Relaxed point defects in Mg3Sn3Ga6Al4P16 (P-43n)

Each is one defect in a periodic cell, named by the atoms that it adds and removes. Nearby atoms may have rearranged, and its site needn't be the most stable one. Unless it was free, the lattice is the bulk crystal's, which may come from another functional.

One P vacancy (Al8Ga12Mg6P31Sn6, charge +3), relaxed in r2SCAN:
63
Lattice="11.2053 0 0 0 11.2053 0 0 0 11.2053" pbc="T T T"
Sn 2.794 5.633 0.029
Mg 5.575 8.415 0.011
P 7.141 1.376 1.372
P 9.773 4.122 1.378
P 1.362 7.141 1.381
P 9.752 9.747 1.355
P 4.02 9.873 1.436
P 4.303 4.266 1.496
P 6.962 7.013 1.538
Sn 5.627 0.031 2.804
Al 8.378 2.799 2.764
Mg 11.192 5.63 2.791
Al 2.771 8.372 2.789
Al 8.37 8.362 2.828
Ga 5.658 5.636 2.912
Ga 10.897 10.866 3.004
Al 3.198 3.198 3.187
P 9.88 1.444 4.012
P 1.387 9.774 4.108
P 7.023 4.194 4.212
P 4.206 7.017 4.193
P 9.662 6.977 4.234
P 6.981 9.682 4.203
P 4.26 1.513 4.299
P 1.507 4.291 4.261
Mg 8.423 0.012 5.558
Sn 0.024 2.81 5.639
Ga 2.908 5.649 5.631
Ga 8.318 5.609 5.62
Ga 5.618 8.327 5.595
Mg 2.794 11.185 5.624
Ga 5.632 2.916 5.66
Sn 11.172 8.364 5.658
P 7.005 1.526 6.958
P 4.194 4.213 7.028
P 9.673 4.221 6.982
P 1.532 6.962 6.998
P 7.003 7.016 7.007
P 4.234 9.656 6.975
P 1.381 1.366 7.133
P 9.806 9.843 7.132
Ga 5.606 5.619 8.329
Ga 11.199 0.003 8.449
Al 2.804 2.757 8.372
Al 8.364 2.826 8.356
Mg 0.025 5.558 8.413
Al 2.835 8.352 8.356
Al 8.421 8.405 8.404
Sn 5.657 11.172 8.355
P 6.98 4.226 9.655
P 4.211 6.977 9.683
P 1.365 9.741 9.733
P 4.112 1.372 9.785
P 9.745 1.369 9.752
P 9.837 7.118 9.803
P 7.132 9.798 9.823
P 1.448 4.008 9.869
Ga 10.872 3.008 10.898
Ga 3.004 10.881 10.864
Mg 5.639 2.782 11.183
Sn 8.344 5.66 11.175
Ga 11.203 8.444 11.193
Ga 8.438 11.196 11.196

One P vacancy (Al8Ga12Mg6P31Sn6, charge -3), loosely relaxed in r2SCAN:
63
Lattice="11.2053 0 0 0 11.2053 0 0 0 11.2053" pbc="T T T"
Ga 8.417 0.059 0.014
Mg 5.304 3.108 0.526
Sn 2.953 5.401 0.499
P 1.308 7.212 1.335
P 1.346 1.347 1.386
P 7.079 1.446 1.398
P 9.812 4.075 1.358
P 4.074 9.835 1.37
P 9.75 9.844 1.387
P 7.047 7.029 1.519
Al 3.042 2.788 2.427
Ga 5.571 5.323 2.455
Al 2.761 8.392 2.748
Ga 11.191 11.187 2.714
Sn 5.598 0.011 2.826
Al 8.421 2.803 2.812
Mg 0.038 5.614 2.762
Al 8.423 8.392 2.799
P 1.66 4.151 4.032
P 4.243 6.914 4.017
P 9.849 1.393 4.082
P 1.391 9.828 4.076
P 4.197 1.554 4.216
P 7.039 4.214 4.202
P 9.692 6.971 4.234
P 6.996 9.651 4.219
Ga 2.927 5.567 5.471
Ga 5.571 8.246 5.531
Mg 2.82 -0.001 5.618
Mg 8.39 0.018 5.599
Sn 0.076 2.854 5.555
Ga 5.608 2.903 5.575
Ga 8.328 5.591 5.633
Sn 0.016 8.401 5.605
P 1.573 6.942 6.91
P 6.96 1.541 6.994
P 4.192 4.201 7.005
P 9.694 4.226 7.026
P 6.984 6.997 7.018
P 4.232 9.629 6.986
P 1.403 1.413 7.147
P 9.825 9.84 7.122
Sn 5.536 0.053 8.445
Al 8.335 2.842 8.427
Mg 0.084 5.592 8.436
Ga 5.558 5.614 8.393
Al 2.833 8.317 8.397
Al 8.386 8.44 8.389
Ga 11.201 0.031 8.475
Al 2.781 2.83 8.488
P 1.408 9.799 9.75
P 9.767 1.422 9.79
P 6.885 4.185 9.787
P 4.135 6.902 9.763
P 9.824 7.16 9.762
P 7.114 9.851 9.81
P 1.434 4.12 9.921
P 4.102 1.5 9.955
Ga 2.707 0.016 11.186
Ga 0.01 2.723 11.174
Sn 8.4 5.64 11.177
Mg 5.594 8.367 11.175
Ga 11.162 8.537 11.184

One P vacancy (Al8Ga12Mg6P31Sn6, charge +1), relaxed in r2SCAN:
63
Lattice="11.2053 0 0 0 11.2053 0 0 0 11.2053" pbc="T T T"
Mg 5.528 2.862 0.008
Sn 3.033 5.326 0.207
P 1.471 7.052 1.329
P 1.359 1.379 1.361
P 7.103 1.407 1.354
P 9.828 4.064 1.362
P 4.066 9.823 1.36
P 9.804 9.793 1.377
P 6.995 7.027 1.485
Al 2.766 8.399 2.738
Ga 11.185 11.179 2.723
Al 8.431 2.777 2.752
Mg 0.005 5.634 2.754
Al 8.411 8.421 2.806
Sn 5.602 11.191 2.764
Al 2.593 2.641 2.923
Ga 5.846 5.856 3.102
P 1.39 9.815 4.044
P 9.821 1.382 4.056
P 4.245 1.581 4.157
P 1.508 4.24 4.216
P 7.032 4.182 4.192
P 4.165 7.025 4.208
P 9.676 6.996 4.205
P 6.975 9.68 4.203
Mg 2.807 0 5.574
Mg 8.393 0.005 5.595
Sn 11.171 2.803 5.615
Ga 5.572 2.929 5.614
Ga 2.882 5.59 5.617
Ga 8.344 5.643 5.62
Ga 5.609 8.355 5.624
Sn 11.201 8.425 5.591
P 6.953 1.55 6.956
P 4.186 4.209 7.024
P 9.662 4.244 7.005
P 1.533 6.997 6.951
P 7.004 7.022 7.009
P 4.216 9.68 7.016
P 1.375 1.377 7.11
P 9.819 9.836 7.124
Ga 5.591 5.636 8.337
Sn 5.595 0.037 8.422
Al 2.747 2.798 8.415
Al 8.359 2.815 8.387
Mg 0.046 5.616 8.42
Al 2.804 8.352 8.416
Al 8.422 8.427 8.403
Ga 11.2 11.204 8.475
P 6.957 4.234 9.688
P 4.171 6.906 9.71
P 4.029 1.41 9.842
P 9.788 1.416 9.771
P 9.824 7.14 9.812
P 1.402 9.79 9.783
P 7.129 9.834 9.802
P 1.412 4.092 9.856
Ga 11.195 2.739 11.146
Mg 5.562 8.401 11.133
Ga 8.48 0.007 11.171
Sn 8.426 5.597 11.187
Ga 0.048 8.437 11.202
Ga 2.713 11.185 11.187

One P vacancy (Al8Ga12Mg6P31Sn6, charge -1), loosely relaxed in r2SCAN:
63
Lattice="11.2053 0 0 0 11.2053 0 0 0 11.2053" pbc="T T T"
Ga 8.465 0.026 -0.001
Ga 2.721 0.053 0.013
Sn 8.357 5.616 0.028
Ga 0.062 8.438 0.005
Mg 5.346 3.115 0.156
P 7.054 1.469 1.344
P 1.537 7.01 1.257
P 1.52 1.541 1.446
P 9.816 4.074 1.376
P 4.072 9.836 1.366
P 9.798 9.79 1.398
P 6.811 6.813 1.596
Ga 0.054 0.033 2.701
Mg 0.071 5.619 2.726
Al 2.806 8.34 2.728
Sn 5.604 0.011 2.786
Al 8.415 2.78 2.786
Al 8.318 8.309 2.777
Al 3.08 3.014 2.905
Ga 5.309 5.199 2.941
P 1.398 9.777 4.002
P 9.85 1.378 4.053
P 7.034 4.131 4.248
P 1.57 4.263 4.23
P 4.182 6.968 4.196
P 9.682 6.957 4.171
P 6.996 9.672 4.187
P 4.271 1.522 4.276
Mg 8.406 0.002 5.59
Sn 0.004 2.821 5.593
Ga 8.324 5.606 5.577
Ga 5.6 8.329 5.572
Sn 11.172 8.427 5.558
Mg 2.785 11.171 5.551
Ga 5.641 2.865 5.678
Ga 2.862 5.647 5.653
P 7.007 1.509 7.042
P 4.196 4.208 7.026
P 9.649 4.229 6.982
P 1.492 7.048 6.982
P 7.029 7.03 6.974
P 4.244 9.72 6.978
P 1.376 1.351 7.092
P 9.816 9.835 7.137
Ga 5.612 5.655 8.306
Al 2.742 2.789 8.394
Al 8.381 2.832 8.437
Mg 11.167 5.646 8.387
Al 2.809 8.443 8.365
Al 8.409 8.428 8.416
Sn 5.589 0.033 8.475
Ga 11.197 0.013 8.49
P 4.201 7.024 9.584
P 1.319 4.089 9.728
P 6.932 4.236 9.705
P 9.812 1.424 9.822
P 9.79 7.147 9.849
P 1.413 9.834 9.806
P 4.057 1.469 9.872
P 7.125 9.812 9.852
Sn 3.07 5.326 11.113
Ga 0.047 2.765 11.193
Mg 5.581 8.334 11.204

One P vacancy (Al8Ga12Mg6P31Sn6, charge +2, atomic moments summing to 0.3 μB), relaxed in r2SCAN:
63
Lattice="11.2053 0 0 0 11.2053 0 0 0 11.2053" pbc="T T T"
Sn 2.787 5.619 0.02
Mg 5.594 8.399 0.01
P 7.149 1.375 1.376
P 9.791 4.101 1.384
P 1.366 7.143 1.38
P 9.771 9.772 1.372
P 4.044 9.854 1.421
P 4.278 4.251 1.505
P 6.975 6.995 1.547
Sn 5.625 0.03 2.803
Al 8.398 2.799 2.78
Mg 11.193 5.622 2.792
Al 2.765 8.394 2.793
Al 8.385 8.38 2.824
Ga 11.068 11.08 2.801
Ga 5.63 5.628 2.914
Al 3.083 3.091 3.091
P 9.856 1.424 4.036
P 1.374 9.823 4.06
P 7.016 4.196 4.205
P 4.188 7.019 4.198
P 9.666 6.984 4.231
P 6.977 9.678 4.206
P 4.253 1.518 4.286
P 1.509 4.28 4.263
Mg 8.422 0.004 5.566
Sn 0.004 2.808 5.624
Ga 5.626 2.913 5.647
Ga 2.899 5.636 5.636
Ga 8.315 5.611 5.613
Ga 5.61 8.325 5.595
Sn 11.186 8.4 5.619
Mg 2.787 11.183 5.609
P 6.994 1.524 6.974
P 4.193 4.206 7.03
P 9.665 4.222 6.981
P 1.518 6.971 6.991
P 7.003 7.017 7.007
P 4.223 9.657 6.976
P 1.376 1.371 7.129
P 9.811 9.837 7.133
Ga 5.608 5.614 8.328
Al 2.79 2.766 8.387
Al 8.377 2.822 8.372
Mg 0.006 5.562 8.417
Al 2.829 8.351 8.363
Al 8.42 8.406 8.406
Sn 5.636 11.173 8.371
Ga 11.192 0.006 8.458
P 6.98 4.221 9.661
P 4.213 6.971 9.684
P 1.365 9.745 9.739
P 4.093 1.377 9.8
P 9.762 1.377 9.772
P 9.832 7.122 9.813
P 7.132 9.804 9.823
P 1.418 4.016 9.861
Ga 2.947 10.925 10.922
Ga 11.011 2.851 11.057
Mg 5.634 2.782 11.194
Sn 8.368 5.633 11.185
Ga 11.194 8.46 11.202
Ga 8.46 11.19 11.197

One P vacancy (Al8Ga12Mg6P31Sn6, charge -2, atomic moments summing to 0.4 μB), loosely relaxed in r2SCAN:
63
Lattice="11.2053 0 0 0 11.2053 0 0 0 11.2053" pbc="T T T"
Ga 8.426 0.045 0.007
Sn 2.848 5.353 0.327
Mg 5.377 3.157 0.479
P 1.337 7.173 1.33
P 1.367 1.386 1.375
P 7.086 1.444 1.39
P 9.817 4.072 1.354
P 4.073 9.835 1.361
P 9.764 9.839 1.391
P 7.024 6.994 1.539
Ga 5.633 5.237 2.537
Al 2.921 2.839 2.576
Al 2.789 8.368 2.741
Ga 0.008 11.193 2.714
Sn 5.597 0.01 2.806
Al 8.436 2.791 2.809
Mg 0.007 5.628 2.766
Al 8.408 8.389 2.803
P 4.256 6.889 4.026
P 9.861 1.382 4.076
P 1.6 4.201 4.105
P 1.415 9.817 4.05
P 4.217 1.583 4.193
P 7.079 4.191 4.234
P 9.68 6.986 4.244
P 6.986 9.663 4.214
Ga 2.928 5.592 5.506
Ga 5.578 8.257 5.532
Mg 2.827 0.004 5.589
Mg 8.395 0.013 5.595
Sn 0.051 2.832 5.582
Ga 5.618 2.911 5.594
Ga 8.332 5.6 5.645
Sn 0.019 8.421 5.593
P 1.574 6.974 6.916
P 6.965 1.536 6.995
P 4.191 4.204 7.007
P 9.692 4.227 7.024
P 6.981 7.002 7.022
P 4.231 9.654 7.004
P 1.408 1.39 7.133
P 9.824 9.838 7.124
Al 8.342 2.84 8.424
Mg 0.055 5.627 8.399
Ga 5.559 5.613 8.389
Al 2.826 8.337 8.41
Al 8.393 8.435 8.395
Ga 11.199 0.023 8.473
Sn 5.568 0.053 8.462
Al 2.78 2.816 8.458
P 9.764 1.41 9.785
P 1.363 4.09 9.83
P 6.902 4.198 9.772
P 4.129 6.898 9.764
P 9.83 7.166 9.78
P 1.411 9.813 9.761
P 7.114 9.83 9.826
P 4.103 1.509 9.947
Ga 2.716 0.026 11.184
Ga 11.195 2.723 11.157
Sn 8.403 5.642 11.183
Mg 5.591 8.347 11.192
Ga 11.187 8.532 11.193

One Mg vacancy (Al8Ga12Mg5P32Sn6, charge -2), relaxed in r2SCAN:
63
Lattice="11.2053 0 0 0 11.2053 0 0 0 11.2053" pbc="T T T"
Ga 2.72 -0.001 0.004
Mg 5.611 2.786 -0.001
Sn 8.392 5.607 0
Ga 0.006 8.498 -0.001
P 1.409 1.401 1.421
P 7.13 1.362 1.403
P 9.826 4.067 1.371
P 1.379 7.149 1.393
P 4.071 9.836 1.402
P 9.794 9.797 1.409
P 4.216 4.215 1.537
P 6.968 6.991 1.539
Al 8.428 2.774 2.791
Mg 0.002 5.6 2.814
Al 8.378 8.402 2.825
Al 2.744 8.471 2.833
Ga 0.05 11.151 2.761
Sn 5.527 0.064 2.883
Al 2.856 2.77 2.865
Ga 5.588 5.605 2.899
P 9.855 1.382 4.068
P 1.536 4.208 4.225
P 7.008 4.186 4.191
P 4.186 7.025 4.203
P 9.671 7 4.232
P 6.95 9.673 4.222
P 1.488 9.939 4.167
P 4.086 1.442 4.358
Sn 0.052 8.47 5.549
Ga 5.546 2.844 5.552
Ga 2.878 5.603 5.603
Ga 8.318 5.6 5.603
Mg 8.406 11.201 5.591
Sn 0.072 2.735 5.651
Ga 5.538 8.378 5.661
P 4.099 9.784 6.887
P 1.533 1.225 6.985
P 6.958 1.526 6.978
P 4.194 4.185 7.007
P 9.681 4.201 6.966
P 1.528 7.002 6.972
P 7.004 7.018 7.006
P 9.844 9.829 7.132
Ga 5.594 5.602 8.314
Al 2.856 8.428 8.34
Ga 0.072 0.041 8.425
Al 2.763 2.708 8.352
Al 8.396 2.796 8.369
Mg 0.013 5.585 8.383
Al 8.43 8.423 8.402
Sn 5.546 11.158 8.355
P 6.99 4.214 9.656
P 4.21 6.982 9.667
P 4.072 1.376 9.822
P 9.816 1.398 9.779
P 1.397 4.033 9.797
P 9.832 7.129 9.82
P 1.417 9.796 9.787
P 7.14 9.83 9.802
Ga 8.486 0.002 11.2
Ga 0.01 2.706 11.2
Sn 2.783 5.594 11.204
Mg 5.596 8.423 11.198

One Mg vacancy (Al8Ga12Mg5P32Sn6, charge -1, atomic moments summing to 0.5 μB), relaxed in r2SCAN:
63
Lattice="11.2053 0 0 0 11.2053 0 0 0 11.2053" pbc="T T T"
Ga 0.008 2.71 0
Sn 8.394 5.604 0
Ga 2.721 11.201 0.01
P 1.409 1.396 1.425
P 7.128 1.369 1.399
P 9.824 4.065 1.374
P 1.377 7.15 1.39
P 4.068 9.836 1.408
P 9.808 9.802 1.412
P 4.21 4.199 1.542
P 6.963 6.987 1.53
Al 8.424 2.777 2.792
Mg 0.004 5.594 2.81
Al 8.389 8.39 2.803
Al 2.746 8.46 2.83
Ga 0.051 11.171 2.78
Sn 5.541 0.058 2.867
Al 2.827 2.758 2.877
Ga 5.589 5.594 2.885
P 9.853 1.39 4.075
P 1.533 4.205 4.233
P 7.003 4.186 4.19
P 4.183 7.006 4.186
P 9.666 6.99 4.22
P 6.979 9.68 4.195
P 1.492 9.915 4.183
P 4.116 1.433 4.372
Sn 0.026 8.458 5.547
Ga 5.559 2.854 5.567
Ga 2.881 5.597 5.603
Ga 8.317 5.597 5.595
Ga 5.593 8.336 5.569
Mg 8.416 11.199 5.592
Sn 0.064 2.742 5.66
P 4.212 9.685 6.948
P 1.529 1.235 6.989
P 6.984 1.544 6.972
P 4.195 4.185 7.006
P 9.676 4.211 6.969
P 1.507 6.986 6.957
P 6.999 7.018 7.004
P 9.845 9.833 7.134
Al 2.751 2.724 8.349
Ga 5.584 5.607 8.31
Sn 5.581 0.027 8.381
Ga 0.06 0.057 8.421
Al 8.404 2.813 8.382
Mg 0.003 5.582 8.395
Al 2.76 8.412 8.357
Al 8.428 8.429 8.394
P 6.982 4.225 9.655
P 4.209 7.007 9.651
P 4.052 1.388 9.823
P 9.814 1.404 9.785
P 1.396 4.038 9.807
P 9.822 7.135 9.819
P 1.395 9.817 9.793
P 7.136 9.829 9.803
Ga 8.488 0.012 11.204
Mg 5.608 2.791 11.2
Sn 2.779 5.6 11.204
Mg 5.589 8.429 11.202
Ga 0 8.494 11.203

One Ga vacancy (Al8Ga11Mg6P32Sn6, charge -3), relaxed in r2SCAN:
63
Lattice="11.2053 0 0 0 11.2053 0 0 0 11.2053" pbc="T T T"
Ga 8.489 0 0.001
Sn 2.798 5.602 0.002
Sn 8.359 5.602 0.009
Ga 0.077 2.668 0.066
Mg 5.494 8.519 0.059
P 1.528 1.332 1.317
P 7.11 1.358 1.395
P 9.811 4.068 1.357
P 1.391 7.151 1.388
P 9.842 9.803 1.389
P 3.947 9.952 1.375
P 4.223 4.2 1.53
P 6.951 7.028 1.519
Ga 0.083 0.075 2.657
Al 2.765 2.744 2.762
Al 8.417 2.776 2.767
Mg 0.024 5.58 2.78
Al 2.869 8.448 2.756
Al 8.414 8.403 2.788
Sn 5.557 11.117 2.79
Ga 5.596 5.609 2.865
P 1.384 9.811 4.044
P 9.83 1.383 4.058
P 4.237 1.541 4.214
P 1.565 4.207 4.211
P 7.013 4.202 4.181
P 4.206 6.997 4.207
P 9.688 6.98 4.208
P 7.017 9.65 4.237
Mg 8.418 0.001 5.591
Sn 0.018 2.795 5.593
Ga 5.609 2.881 5.598
Ga 2.881 5.6 5.597
Ga 8.327 5.604 5.597
Ga 5.599 8.334 5.617
Sn 0.001 8.428 5.606
Mg 2.81 11.197 5.59
P 7.013 1.537 6.967
P 4.206 4.209 6.998
P 9.681 4.226 6.984
P 1.536 6.978 6.965
P 7.006 7 7.015
P 4.23 9.677 7.006
P 1.387 1.384 7.143
P 9.8 9.828 7.145
Ga 5.588 5.605 8.344
Al 2.865 2.753 8.444
Al 8.42 2.794 8.399
Mg 0.011 5.61 8.419
Al 2.742 8.432 8.414
Al 8.393 8.427 8.433
Sn 5.532 0.111 8.451
Ga 0.069 11.125 8.531
P 6.976 4.193 9.669
P 4.207 7.008 9.672
P 9.84 1.392 9.802
P 1.394 4.057 9.816
P 9.788 7.125 9.837
P 1.49 9.825 9.843
P 7.103 9.854 9.815
P 3.942 1.304 9.873
Mg 5.527 2.712 11.137
Ga 0.064 8.518 11.127

One Ga vacancy (Al8Ga11Mg6P32Sn6, charge -2, atomic moments summing to 0.5 μB), relaxed in r2SCAN:
63
Lattice="11.2053 0 0 0 11.2053 0 0 0 11.2053" pbc="T T T"
Ga 8.481 0.008 -0.001
Sn 8.367 5.604 0.02
Ga 0.051 8.526 0.012
Ga 0.079 2.681 0.083
Mg 5.519 8.507 0.074
P 1.527 1.342 1.329
P 7.099 1.356 1.392
P 9.812 4.071 1.365
P 1.413 7.157 1.397
P 9.831 9.83 1.41
P 3.952 9.919 1.376
P 4.218 4.201 1.526
P 6.963 7.022 1.531
Ga 0.084 0.09 2.671
Al 2.762 2.756 2.769
Al 8.41 2.777 2.765
Mg 0.023 5.589 2.78
Al 2.885 8.44 2.782
Al 8.418 8.4 2.799
Sn 5.549 11.119 2.789
Ga 5.603 5.597 2.866
P 1.388 9.815 4.04
P 9.821 1.386 4.06
P 4.237 1.548 4.21
P 1.564 4.223 4.213
P 7.015 4.196 4.186
P 4.219 6.982 4.216
P 9.693 6.981 4.217
P 7.024 9.659 4.236
Mg 8.418 0.009 5.602
Sn 11.2 2.824 5.575
Ga 5.606 2.882 5.6
Ga 2.892 5.592 5.608
Ga 8.326 5.604 5.598
Ga 5.626 8.318 5.603
Sn 0.012 8.43 5.596
Mg 2.811 11.204 5.574
P 7.003 1.54 6.979
P 4.211 4.2 7.016
P 9.672 4.235 6.994
P 1.535 6.978 6.97
P 7.022 7.001 7.025
P 4.258 9.681 6.964
P 1.38 1.41 7.105
P 9.819 9.824 7.153
Ga 5.602 5.6 8.345
Sn 5.543 0.082 8.435
Al 2.842 2.748 8.436
Al 8.403 2.808 8.404
Mg 0.016 5.603 8.424
Al 2.841 8.391 8.351
Al 8.405 8.43 8.444
Ga 0.013 0.035 8.476
P 6.957 4.186 9.692
P 4.233 7.004 9.684
P 1.403 9.77 9.691
P 9.824 1.426 9.82
P 1.396 4.051 9.82
P 9.82 7.139 9.844
P 7.108 9.85 9.819
P 3.877 1.215 9.853
Mg 5.48 2.67 11.156
Sn 2.8 5.6 11.201

One Al vacancy (Al7Ga12Mg6P32Sn6, charge -3), loosely relaxed in r2SCAN:
63
Lattice="11.2053 0 0 0 11.2053 0 0 0 11.2053" pbc="T T T"
Ga 2.63 0.014 0.049
Ga 8.467 0.014 0.015
Ga 0.023 2.635 0.011
Sn 8.395 5.589 0.02
Mg 5.586 8.431 0.015
Ga 0.003 8.485 0.001
Mg 5.502 2.865 0.135
Sn 2.884 5.58 0.054
P 1.399 1.414 1.419
P 7.113 1.374 1.409
P 9.847 4.057 1.369
P 1.385 7.139 1.373
P 9.767 9.771 1.399
P 4.076 9.866 1.413
P 6.978 6.993 1.533
P 4.076 4.198 1.692
Ga 11.199 0.035 2.635
Al 8.426 2.787 2.79
Mg 0.153 5.484 2.845
Ga 5.559 5.576 2.827
Al 2.795 8.426 2.786
Al 8.41 8.352 2.812
Sn 5.552 0.072 2.935
P 1.371 9.856 4.041
P 9.854 1.407 4.078
P 4.138 1.699 4.116
P 1.761 4.045 4.102
P 7.004 4.202 4.191
P 9.73 6.937 4.198
P 4.202 7.017 4.204
P 7.026 9.645 4.219
Mg 2.851 0.105 5.515
Sn 0.083 2.919 5.541
Ga 2.838 5.543 5.536
Mg 8.42 0.015 5.59
Ga 5.555 2.828 5.56
Ga 8.333 5.589 5.594
Ga 5.608 8.335 5.596
Sn 0.019 8.41 5.579
P 6.972 1.53 6.99
P 4.209 4.199 7.015
P 9.657 4.219 7.005
P 1.54 6.977 6.957
P 7.014 7.005 7.006
P 4.214 9.71 6.959
P 1.37 1.4 7.121
P 9.828 9.82 7.131
Ga 5.593 5.602 8.333
Al 2.811 8.395 8.35
Sn 5.569 0.032 8.425
Al 2.787 2.793 8.423
Al 8.367 2.811 8.392
Mg 0.026 5.581 8.405
Al 8.417 8.412 8.41
Ga 0.008 0.012 8.479
P 6.954 4.203 9.704
P 4.216 7.017 9.653
P 9.767 1.404 9.773
P 9.819 7.12 9.822
P 1.408 9.774 9.768
P 7.132 9.832 9.813
P 4.039 1.393 9.872
P 1.399 4.067 9.858

One Al vacancy (Al7Ga12Mg6P32Sn6, charge -2, atomic moments summing to 0.5 μB), loosely relaxed in r2SCAN:
63
Lattice="11.2053 0 0 0 11.2053 0 0 0 11.2053" pbc="T T T"
Ga 2.615 0.004 0.017
Ga 8.455 0.007 0.01
Ga 0.02 2.637 0.013
Sn 8.413 5.593 0.027
Mg 5.586 8.437 0.015
Ga 11.202 8.468 0.009
Mg 5.538 2.867 0.075
Sn 2.879 5.555 0.077
P 1.403 1.398 1.41
P 7.114 1.397 1.398
P 9.854 4.05 1.384
P 1.395 7.121 1.393
P 9.767 9.777 1.393
P 4.052 9.87 1.398
P 6.987 7.005 1.527
P 4.156 4.177 1.678
Ga 11.197 0.028 2.632
Al 8.431 2.788 2.801
Mg 0.189 5.442 2.85
Ga 5.585 5.598 2.825
Al 2.801 8.42 2.793
Al 8.402 8.375 2.809
Sn 5.514 0.111 2.867
P 1.355 9.834 4.031
P 9.861 1.404 4.077
P 1.877 3.937 4.095
P 7.017 4.228 4.188
P 9.733 6.931 4.181
P 4.211 7.013 4.2
P 6.977 9.693 4.2
P 4.078 1.718 4.253
Sn 0.092 2.901 5.545
Ga 2.859 5.539 5.533
Mg 8.415 0.018 5.576
Mg 2.744 0.052 5.568
Ga 5.577 2.933 5.596
Ga 8.345 5.606 5.598
Ga 5.6 8.346 5.587
Sn 0.006 8.401 5.58
P 1.537 6.959 6.94
P 6.953 1.534 6.96
P 4.206 4.229 7.043
P 9.674 4.222 6.99
P 7.011 7.021 6.997
P 4.209 9.707 6.958
P 9.815 9.82 7.122
P 1.351 1.406 7.154
Ga 5.604 5.63 8.348
Al 2.799 8.377 8.349
Sn 5.561 0.036 8.419
Al 2.788 2.797 8.434
Al 8.373 2.813 8.369
Mg 0.032 5.578 8.409
Al 8.415 8.414 8.41
Ga 11.19 11.203 8.488
P 6.983 4.221 9.684
P 4.207 7.011 9.677
P 9.757 1.403 9.777
P 9.823 7.119 9.819
P 1.393 9.756 9.764
P 7.123 9.835 9.803
P 4.037 1.391 9.868
P 1.4 4.064 9.868

One Sn vacancy (Al8Ga12Mg6P32Sn5, charge -4), relaxed in r2SCAN:
63
Lattice="11.2053 0 0 0 11.2053 0 0 0 11.2053" pbc="T T T"
Sn 8.393 5.606 0.006
Ga 8.456 11.199 0.01
Mg 5.456 2.972 0.087
Ga 0.114 8.414 0.109
P 1.603 7.004 1.157
P 1.415 1.417 1.415
P 7.097 1.428 1.351
P 9.847 4.058 1.355
P 4.068 9.804 1.377
P 9.792 9.796 1.396
P 4.035 4.428 1.474
P 6.947 6.963 1.551
Mg 0.172 5.658 2.628
Ga 0.01 0.001 2.705
Al 2.698 8.319 2.688
Sn 5.584 0.015 2.779
Al 8.426 2.802 2.767
Al 2.921 2.883 2.753
Al 8.396 8.361 2.784
Ga 5.527 5.485 2.855
P 1.391 9.811 4.047
P 9.831 1.396 4.074
P 4.219 1.53 4.243
P 1.552 4.212 4.207
P 7.039 4.185 4.218
P 9.723 6.932 4.153
P 4.198 7.015 4.182
P 6.986 9.664 4.193
Sn 0.002 2.845 5.624
Ga 5.588 2.901 5.624
Ga 2.891 5.608 5.604
Ga 8.355 5.607 5.6
Ga 5.597 8.316 5.599
Sn 0.009 8.379 5.571
Mg 2.788 11.196 5.59
Mg 8.397 11.201 5.6
P 6.973 1.529 7.011
P 4.185 4.2 7.038
P 9.693 4.265 7.047
P 1.538 6.999 6.993
P 7.038 7.014 6.991
P 4.23 9.694 6.972
P 1.373 1.375 7.123
P 9.828 9.81 7.13
Al 8.37 2.842 8.419
Ga 5.501 5.746 8.38
Al 2.921 8.328 8.442
Al 8.431 8.395 8.429
Sn 5.575 -0.001 8.458
Al 2.672 2.859 8.496
Mg 0.145 5.533 8.548
Ga 0.003 11.202 8.499
P 6.942 4.259 9.664
P 4.049 1.423 9.844
P 9.759 1.391 9.794
P 4.025 6.824 9.767
P 9.848 7.137 9.847
P 1.413 9.783 9.781
P 7.113 9.777 9.851
P 1.535 4.146 10.015
Ga 0.075 2.752 11.092
Mg 5.476 8.257 11.126
Ga 2.71 11.203 11.203

One Sn vacancy (Al8Ga12Mg6P32Sn5, charge -3, atomic moments summing to 0.5 μB), relaxed in r2SCAN:
63
Lattice="11.2053 0 0 0 11.2053 0 0 0 11.2053" pbc="T T T"
Ga 8.464 -0.001 0.022
Sn 8.388 5.614 0.004
Mg 5.483 2.95 0.103
Ga 0.109 8.433 0.122
P 1.599 7.005 1.151
P 1.442 1.419 1.43
P 7.113 1.425 1.365
P 9.845 4.09 1.379
P 4.067 9.809 1.385
P 9.79 9.804 1.407
P 4.026 4.39 1.464
P 6.941 6.96 1.551
Ga 0.009 0.005 2.707
Mg 0.174 5.684 2.654
Al 2.692 8.321 2.689
Sn 5.596 0.009 2.783
Al 8.432 2.802 2.78
Al 2.939 2.865 2.783
Ga 5.509 5.495 2.839
Al 8.387 8.365 2.787
P 1.388 9.815 4.044
P 9.841 1.398 4.078
P 1.556 4.21 4.204
P 7.032 4.197 4.203
P 9.71 6.945 4.164
P 4.192 7.016 4.177
P 6.982 9.659 4.202
P 4.232 1.508 4.261
Sn 0.008 2.851 5.619
Ga 5.614 2.889 5.608
Ga 2.891 5.604 5.59
Ga 8.343 5.613 5.601
Ga 5.591 8.311 5.6
Sn 11.196 8.403 5.569
Mg 2.793 11.176 5.6
Mg 8.4 11.202 5.595
P 6.99 1.531 7.015
P 4.207 4.191 7.008
P 9.687 4.26 7.04
P 1.542 7.016 6.961
P 7.025 7.015 7.005
P 4.235 9.679 6.995
P 1.373 1.377 7.125
P 9.821 9.826 7.143
Al 2.777 2.802 8.43
Al 8.381 2.844 8.428
Ga 5.513 5.697 8.37
Al 2.886 8.329 8.436
Al 8.419 8.407 8.433
Ga 0.01 0.001 8.507
Sn 5.591 0 8.45
Mg 0.075 5.645 8.48
P 6.948 4.245 9.677
P 9.793 1.415 9.812
P 1.44 4.087 9.829
P 4.003 6.788 9.75
P 1.411 9.786 9.787
P 4.073 1.41 9.854
P 9.83 7.168 9.867
P 7.103 9.78 9.86
Ga 0.072 2.761 11.196
Mg 5.456 8.243 11.153
Ga 2.715 11.197 11.203
